Relaxed structures from a DFT study of the etch step (*O)(*Si)(*SiH)SiH + HCl(g) → (*O)(*Si)SiHCl + *SiH2 (HCl breaking the Si-Si dimer bond; O inserted in one of its back bonds) on Si(100)-(2×1), with one H on each dimer atom

They can include metastable forms and reference structures, such as a clean host or a free molecule. Learned potentials proposed many of the starting structures, and made any amorphous part.

A slab (H24OSi56), relaxed in r2SCAN+rVV10 with the first 32 atoms held:
81
Lattice="10.8715 0 0 0 10.8715 0 0 0 22.5" pbc="T T F"
H 0.806 0.806 6.005
H 6.239 0.804 6
H 1.912 1.912 6.005
H 7.35 1.914 6
H 3.524 3.524 6.005
H 8.957 3.522 6
H 4.63 4.63 6.005
H 10.068 4.632 6
H 0.804 6.239 6
H 6.242 6.242 6.005
H 7.348 7.348 6.005
H 1.914 7.35 6
H 3.522 8.957 6
H 8.959 8.959 6.005
H 4.632 10.068 6
H 10.066 10.066 6.005
Si 0 0 6.928
Si 5.436 0 6.928
Si 2.718 2.718 6.928
Si 8.154 2.718 6.928
Si 0 5.436 6.928
Si 5.436 5.436 6.928
Si 2.718 8.154 6.928
Si 8.154 8.154 6.928
Si 4.077 1.359 8.287
Si 9.513 1.359 8.287
Si 1.359 4.077 8.287
Si 6.795 4.077 8.287
Si 4.077 6.795 8.287
Si 9.513 6.795 8.287
Si 1.359 9.513 8.287
Si 6.795 9.513 8.287
Si 8.128 0.024 9.642
Si 5.451 2.698 9.645
Si 10.857 2.736 9.641
Si 8.173 5.414 9.629
Si 2.698 5.457 9.645
Si 0.033 8.12 9.641
Si 5.409 8.181 9.646
Si 2.736 10.859 9.657
Si 4.079 4.086 10.93
Si 6.802 6.797 10.905
Si 9.522 9.508 10.897
Si 1.371 1.386 10.95
Si 6.778 1.353 11.079
Si 9.498 4.065 11.052
Si 1.362 6.779 11.092
Si 4.069 9.512 11.096
Si 5.467 5.429 12.227
Si 8.155 8.164 12.217
Si 0.013 10.851 12.217
Si 2.715 2.775 12.294
Si 5.415 0.016 12.503
Si 8.158 2.702 12.458
Si 10.831 5.424 12.457
Si 2.725 8.134 12.501
Si 9.54 1.212 13.681
Si 6.763 4.149 13.711
Si 4.232 6.738 13.716
Si 9.439 6.882 13.701
Si 6.874 9.443 13.709
Si 1.292 9.582 13.726
Si 3.994 1.473 13.768
Si 1.252 3.932 13.76
Si 0.399 2.108 14.937
Si 7.68 5.944 14.934
Si 5.999 7.662 14.931
Si 10.37 8.653 14.938
Si 8.647 10.333 14.937
Si 2.191 0.506 14.956
Si 5.041 3.206 14.996
O 1.996 4.74 14.999
Si 3.579 5.1 15.26
H 0.015 2.53 16.317
H 5.534 2.736 16.326
H 8.066 5.564 16.325
H 5.593 8.028 16.321
H 10.741 8.263 16.329
H 8.276 10.744 16.323
H 2.553 0.122 16.353
H 3.69 5.604 16.656

A slab (H24OSi56), relaxed in r2SCAN+rVV10 with the first 32 atoms held:
81
Lattice="10.8715 0 0 0 10.8715 0 0 0 25" pbc="T T F"
H 0.806 0.806 6.005
H 6.239 0.804 6
H 1.912 1.912 6.005
H 7.35 1.914 6
H 3.524 3.524 6.005
H 8.957 3.522 6
H 4.63 4.63 6.005
H 10.068 4.632 6
H 0.804 6.239 6
H 6.242 6.242 6.005
H 7.348 7.348 6.005
H 1.914 7.35 6
H 3.522 8.957 6
H 8.959 8.959 6.005
H 4.632 10.068 6
H 10.066 10.066 6.005
Si 0 0 6.928
Si 5.436 0 6.928
Si 2.718 2.718 6.928
Si 8.154 2.718 6.928
Si 0 5.436 6.928
Si 5.436 5.436 6.928
Si 2.718 8.154 6.928
Si 8.154 8.154 6.928
Si 4.077 1.359 8.287
Si 9.513 1.359 8.287
Si 1.359 4.077 8.287
Si 6.795 4.077 8.287
Si 4.077 6.795 8.287
Si 9.513 6.795 8.287
Si 1.359 9.513 8.287
Si 6.795 9.513 8.287
Si 8.128 0.024 9.642
Si 5.45 2.698 9.645
Si 10.857 2.736 9.641
Si 8.173 5.414 9.629
Si 2.698 5.457 9.645
Si 0.032 8.12 9.641
Si 5.409 8.181 9.646
Si 2.736 10.859 9.657
Si 4.079 4.086 10.93
Si 6.802 6.797 10.906
Si 9.522 9.508 10.897
Si 1.371 1.386 10.95
Si 6.778 1.353 11.079
Si 9.499 4.065 11.052
Si 1.362 6.779 11.092
Si 4.069 9.512 11.096
Si 5.467 5.429 12.227
Si 8.155 8.164 12.217
Si 0.013 10.851 12.217
Si 2.715 2.775 12.294
Si 5.415 0.016 12.503
Si 8.158 2.702 12.458
Si 10.831 5.424 12.457
Si 2.724 8.134 12.501
Si 9.54 1.212 13.681
Si 6.763 4.149 13.711
Si 4.232 6.738 13.716
Si 9.439 6.882 13.701
Si 6.874 9.443 13.709
Si 1.292 9.582 13.726
Si 3.994 1.473 13.768
Si 1.253 3.932 13.76
Si 0.399 2.108 14.937
Si 7.68 5.944 14.934
Si 5.998 7.662 14.931
Si 10.37 8.654 14.938
Si 8.647 10.333 14.937
Si 2.191 0.506 14.956
Si 5.042 3.206 14.996
O 1.996 4.739 15
Si 3.58 5.099 15.26
H 0.015 2.529 16.316
H 5.535 2.735 16.326
H 8.065 5.564 16.325
H 5.593 8.028 16.321
H 10.741 8.263 16.329
H 8.276 10.745 16.323
H 2.553 0.122 16.353
H 3.691 5.605 16.656

A slab (ClH25OSi56), relaxed in r2SCAN+rVV10 with the first 32 atoms held:
83
Lattice="10.8715 0 0 0 10.8715 0 0 0 25" pbc="T T F"
H 0.806 0.806 6.005
H 6.239 0.804 6
H 1.912 1.912 6.005
H 7.35 1.914 6
H 3.524 3.524 6.005
H 8.957 3.522 6
H 4.63 4.63 6.005
H 10.068 4.632 6
H 0.804 6.239 6
H 6.242 6.242 6.005
H 7.348 7.348 6.005
H 1.914 7.35 6
H 3.522 8.957 6
H 8.959 8.959 6.005
H 4.632 10.068 6
H 10.066 10.066 6.005
Si 0 0 6.928
Si 5.436 0 6.928
Si 2.718 2.718 6.928
Si 8.154 2.718 6.928
Si 0 5.436 6.928
Si 5.436 5.436 6.928
Si 2.718 8.154 6.928
Si 8.154 8.154 6.928
Si 4.077 1.359 8.287
Si 9.513 1.359 8.287
Si 1.359 4.077 8.287
Si 6.795 4.077 8.287
Si 4.077 6.795 8.287
Si 9.513 6.795 8.287
Si 1.359 9.513 8.287
Si 6.795 9.513 8.287
Si 8.128 0.022 9.642
Si 5.451 2.697 9.644
Si 10.856 2.738 9.641
Si 8.174 5.415 9.629
Si 2.696 5.457 9.644
Si 0.032 8.12 9.64
Si 5.41 8.181 9.647
Si 2.737 10.86 9.657
Si 1.371 1.388 10.95
Si 4.08 4.087 10.927
Si 6.806 6.799 10.907
Si 9.521 9.506 10.899
Si 6.779 1.353 11.078
Si 9.499 4.068 11.054
Si 1.359 6.778 11.092
Si 4.069 9.511 11.095
Si 5.469 5.428 12.223
Si 8.161 8.16 12.225
Si 0.012 10.852 12.214
Si 2.722 2.773 12.293
Si 5.417 0.013 12.5
Si 8.158 2.704 12.456
Si 10.828 5.428 12.465
Si 2.719 8.135 12.498
Si 9.536 1.211 13.676
Si 6.765 4.152 13.709
Si 4.23 6.738 13.706
Si 9.439 6.883 13.724
Si 6.872 9.441 13.708
Si 1.287 9.582 13.723
Si 3.996 1.467 13.767
Si 1.249 3.919 13.751
Si 0.398 2.096 14.935
Si 7.672 5.943 14.947
Si 5.991 7.661 14.931
Si 10.368 8.665 14.948
Si 8.641 10.337 14.937
Si 2.193 0.5 14.953
Si 5.048 3.197 14.992
O 1.996 4.731 15.011
Si 3.598 5.095 15.25
H 2.555 0.117 16.349
H 0.018 2.518 16.314
H 5.535 2.735 16.326
H 8.034 5.557 16.339
H 5.576 8.03 16.316
H 10.746 8.302 16.342
H 8.269 10.756 16.319
H 0.948 5.14 16.44
H 3.689 5.601 16.647
Cl 0.205 5.438 17.467

A slab (ClH25OSi56), relaxed in r2SCAN+rVV10 with the first 32 atoms held:
83
Lattice="10.8715 0 0 0 10.8715 0 0 0 25" pbc="T T F"
H 0.806 0.806 6.005
H 6.239 0.804 6
H 1.912 1.912 6.005
H 7.35 1.914 6
H 3.524 3.524 6.005
H 8.957 3.522 6
H 4.63 4.63 6.005
H 10.068 4.632 6
H 0.804 6.239 6
H 6.242 6.242 6.005
H 7.348 7.348 6.005
H 1.914 7.35 6
H 3.522 8.957 6
H 8.959 8.959 6.005
H 4.632 10.068 6
H 10.066 10.066 6.005
Si 0 0 6.928
Si 5.436 0 6.928
Si 2.718 2.718 6.928
Si 8.154 2.718 6.928
Si 0 5.436 6.928
Si 5.436 5.436 6.928
Si 2.718 8.154 6.928
Si 8.154 8.154 6.928
Si 4.077 1.359 8.287
Si 9.513 1.359 8.287
Si 1.359 4.077 8.287
Si 6.795 4.077 8.287
Si 4.077 6.795 8.287
Si 9.513 6.795 8.287
Si 1.359 9.513 8.287
Si 6.795 9.513 8.287
Si 8.127 0.024 9.641
Si 5.448 2.697 9.644
Si 10.859 2.737 9.643
Si 8.178 5.413 9.631
Si 2.697 5.456 9.645
Si 0.032 8.118 9.638
Si 5.409 8.182 9.646
Si 2.736 10.862 9.658
Si 4.076 4.083 10.931
Si 6.804 6.797 10.902
Si 9.52 9.505 10.892
Si 1.373 1.39 10.956
Si 6.774 1.353 11.078
Si 9.508 4.067 11.058
Si 1.36 6.779 11.091
Si 4.069 9.516 11.095
Si 5.47 5.426 12.218
Si 8.154 8.164 12.216
Si 0.012 10.846 12.209
Si 2.717 2.777 12.309
Si 8.156 2.703 12.449
Si 5.411 0.018 12.507
Si 10.84 5.427 12.474
Si 2.718 8.139 12.493
Si 9.527 1.201 13.661
Si 6.765 4.147 13.704
Si 4.22 6.732 13.694
Si 9.436 6.885 13.705
Si 6.866 9.437 13.708
Si 1.29 9.585 13.726
Si 3.993 1.472 13.784
Si 1.256 3.927 13.786
Si 0.375 2.091 14.926
Si 7.674 5.943 14.932
Si 5.983 7.653 14.924
Si 10.367 8.657 14.939
Si 8.639 10.331 14.935
Si 2.184 0.503 14.968
Si 5.057 3.204 15.005
O 2.008 4.693 15.065
Si 3.604 5.101 15.254
H 10.818 2.509 16.292
H 5.562 2.743 16.331
H 8.056 5.562 16.323
H 5.573 8.019 16.311
H 10.739 8.268 16.33
H 8.272 10.755 16.317
H 2.534 0.109 16.362
H 3.737 5.65 16.629
H 1.82 3.829 17.056
Cl 2.364 3.192 18.035

A slab (ClH25OSi56), relaxed in r2SCAN+rVV10 with the first 32 atoms held:
83
Lattice="10.8715 0 0 0 10.8715 0 0 0 25" pbc="T T F"
H 0.806 0.806 6.005
H 6.239 0.804 6
H 1.912 1.912 6.005
H 7.35 1.914 6
H 3.524 3.524 6.005
H 8.957 3.522 6
H 4.63 4.63 6.005
H 10.068 4.632 6
H 0.804 6.239 6
H 6.242 6.242 6.005
H 7.348 7.348 6.005
H 1.914 7.35 6
H 3.522 8.957 6
H 8.959 8.959 6.005
H 4.632 10.068 6
H 10.066 10.066 6.005
Si 0 0 6.928
Si 5.436 0 6.928
Si 2.718 2.718 6.928
Si 8.154 2.718 6.928
Si 0 5.436 6.928
Si 5.436 5.436 6.928
Si 2.718 8.154 6.928
Si 8.154 8.154 6.928
Si 4.077 1.359 8.287
Si 9.513 1.359 8.287
Si 1.359 4.077 8.287
Si 6.795 4.077 8.287
Si 4.077 6.795 8.287
Si 9.513 6.795 8.287
Si 1.359 9.513 8.287
Si 6.795 9.513 8.287
Si 8.127 0.024 9.641
Si 5.45 2.698 9.645
Si 10.858 2.736 9.642
Si 8.173 5.414 9.629
Si 2.698 5.456 9.645
Si 0.033 8.119 9.64
Si 5.409 8.182 9.646
Si 2.737 10.859 9.658
Si 4.078 4.085 10.932
Si 6.801 6.798 10.905
Si 9.52 9.507 10.895
Si 1.373 1.387 10.952
Si 6.777 1.353 11.079
Si 9.5 4.066 11.052
Si 1.362 6.779 11.092
Si 4.07 9.513 11.098
Si 5.466 5.43 12.226
Si 8.154 8.165 12.217
Si 0.011 10.85 12.213
Si 2.715 2.776 12.3
Si 5.415 0.016 12.506
Si 8.157 2.703 12.454
Si 10.831 5.425 12.458
Si 2.728 8.13 12.501
Si 9.538 1.212 13.675
Si 6.761 4.148 13.706
Si 4.232 6.733 13.719
Si 9.438 6.882 13.701
Si 6.874 9.443 13.71
Si 1.287 9.574 13.72
Si 4.001 1.479 13.775
Si 1.254 3.937 13.767
Si 2.18 0.508 14.935
Si 0.389 2.113 14.936
Si 7.679 5.94 14.932
Si 5.999 7.66 14.931
Si 10.366 8.653 14.939
Si 8.646 10.335 14.937
Si 5.05 3.21 15.008
O 1.999 4.747 15
Si 3.582 5.099 15.273
H 2.533 0.108 16.34
H 10.865 2.515 16.317
H 5.569 2.735 16.323
H 8.065 5.559 16.323
H 5.596 8.023 16.321
H 10.742 8.263 16.329
H 8.278 10.751 16.322
H 3.698 5.624 16.66
H 2.592 1.61 17.592
Cl 2.738 2.795 18.07

A slab (ClH25OSi56), relaxed in r2SCAN+rVV10 with the first 32 atoms held:
83
Lattice="10.8715 0 0 0 10.8715 0 0 0 25" pbc="T T F"
H 0.806 0.806 6.005
H 6.239 0.804 6
H 1.912 1.912 6.005
H 7.35 1.914 6
H 3.524 3.524 6.005
H 8.957 3.522 6
H 4.63 4.63 6.005
H 10.068 4.632 6
H 0.804 6.239 6
H 6.242 6.242 6.005
H 7.348 7.348 6.005
H 1.914 7.35 6
H 3.522 8.957 6
H 8.959 8.959 6.005
H 4.632 10.068 6
H 10.066 10.066 6.005
Si 0 0 6.928
Si 5.436 0 6.928
Si 2.718 2.718 6.928
Si 8.154 2.718 6.928
Si 0 5.436 6.928
Si 5.436 5.436 6.928
Si 2.718 8.154 6.928
Si 8.154 8.154 6.928
Si 4.077 1.359 8.287
Si 9.513 1.359 8.287
Si 1.359 4.077 8.287
Si 6.795 4.077 8.287
Si 4.077 6.795 8.287
Si 9.513 6.795 8.287
Si 1.359 9.513 8.287
Si 6.795 9.513 8.287
Si 8.128 0.024 9.641
Si 5.451 2.697 9.646
Si 10.856 2.736 9.641
Si 8.172 5.414 9.629
Si 2.699 5.456 9.644
Si 0.032 8.12 9.641
Si 5.409 8.181 9.647
Si 2.737 10.859 9.657
Si 1.371 1.385 10.949
Si 4.08 4.086 10.931
Si 6.802 6.797 10.906
Si 9.521 9.51 10.896
Si 6.778 1.352 11.081
Si 9.496 4.064 11.051
Si 1.363 6.779 11.091
Si 4.07 9.513 11.097
Si 5.471 5.426 12.23
Si 8.154 8.168 12.215
Si 0.013 10.851 12.218
Si 2.715 2.773 12.291
Si 5.415 0.015 12.507
Si 8.157 2.701 12.46
Si 10.829 5.425 12.451
Si 2.725 8.136 12.501
Si 9.538 1.21 13.683
Si 6.768 4.15 13.718
Si 4.239 6.744 13.713
Si 9.439 6.885 13.693
Si 6.874 9.441 13.714
Si 1.292 9.583 13.728
Si 3.992 1.475 13.77
Si 1.246 3.927 13.751
Si 0.396 2.108 14.937
Si 7.694 5.942 14.938
Si 6.006 7.655 14.941
Si 10.37 8.651 14.937
Si 8.648 10.33 14.941
Si 2.19 0.508 14.958
Si 5.045 3.204 15.002
O 1.994 4.74 14.988
Si 3.576 5.097 15.236
H 0.014 2.537 16.315
H 5.523 2.736 16.337
H 8.108 5.563 16.317
H 5.592 8.02 16.328
H 10.741 8.254 16.326
H 8.279 10.743 16.327
H 2.552 0.124 16.354
H 3.654 5.622 16.637
H 4.934 5.403 17.943
Cl 6 5.236 18.643

A slab (ClH25OSi56), relaxed in r2SCAN+rVV10 with the first 32 atoms held:
83
Lattice="10.8715 0 0 0 10.8715 0 0 0 25" pbc="T T F"
H 0.806 0.806 6.006
H 6.239 0.804 6
H 1.912 1.912 6.006
H 7.35 1.914 6
H 3.524 3.524 6.006
H 8.957 3.522 6
H 4.63 4.63 6.006
H 10.068 4.632 6
H 0.804 6.239 6
H 6.242 6.242 6.006
H 7.348 7.348 6.006
H 1.914 7.35 6
H 3.522 8.957 6
H 8.959 8.959 6.006
H 4.632 10.068 6
H 10.066 10.066 6.006
Si 0 0 6.928
Si 5.436 0 6.928
Si 2.718 2.718 6.928
Si 8.154 2.718 6.928
Si 0 5.436 6.928
Si 5.436 5.436 6.928
Si 2.718 8.154 6.928
Si 8.154 8.154 6.928
Si 4.077 1.359 8.287
Si 9.513 1.359 8.287
Si 1.359 4.077 8.287
Si 6.795 4.077 8.287
Si 4.077 6.795 8.287
Si 9.513 6.795 8.287
Si 1.359 9.513 8.287
Si 6.795 9.513 8.287
Si 2.73 0.001 9.639
Si 8.129 0.025 9.64
Si 5.455 2.701 9.645
Si 10.863 2.737 9.645
Si 8.161 5.418 9.65
Si 2.695 5.458 9.647
Si 0.034 8.119 9.639
Si 5.42 8.157 9.644
Si 4.069 4.078 10.931
Si 9.517 9.502 10.892
Si 1.377 1.385 10.96
Si 6.763 6.763 10.967
Si 4.076 9.523 11.028
Si 6.792 1.366 11.076
Si 9.52 4.079 11.056
Si 1.366 6.786 11.094
Si 8.162 8.147 12.215
Si 10.868 10.861 12.213
Si 2.747 2.756 12.307
Si 5.393 5.387 12.32
Si 2.73 8.198 12.44
Si 5.421 10.855 12.439
Si 8.168 2.734 12.454
Si 10.858 5.422 12.485
Si 9.553 1.248 13.682
Si 4.017 1.386 13.732
Si 4.202 6.856 13.719
Si 9.432 6.87 13.72
Si 6.894 9.463 13.673
Si 1.273 9.582 13.706
Si 1.316 3.923 13.775
Si 6.751 4.121 13.759
Si 2.201 0.472 14.946
Si 0.435 2.106 14.942
Si 6.011 7.721 14.928
Si 10.348 8.671 14.928
Si 8.647 10.362 14.914
O 2.115 4.675 15.014
Si 7.651 5.955 14.956
Si 5.465 2.654 15.072
Si 2.838 6.066 15.426
H 6.411 1.714 15.743
H 1.815 7.097 15.727
H 4.711 3.375 16.126
H 2.57 0.076 16.336
H 0.054 2.517 16.325
H 5.621 8.135 16.305
H 10.705 8.324 16.334
H 8.268 10.745 16.305
H 8.033 5.608 16.356
Cl 3.813 5.773 17.214
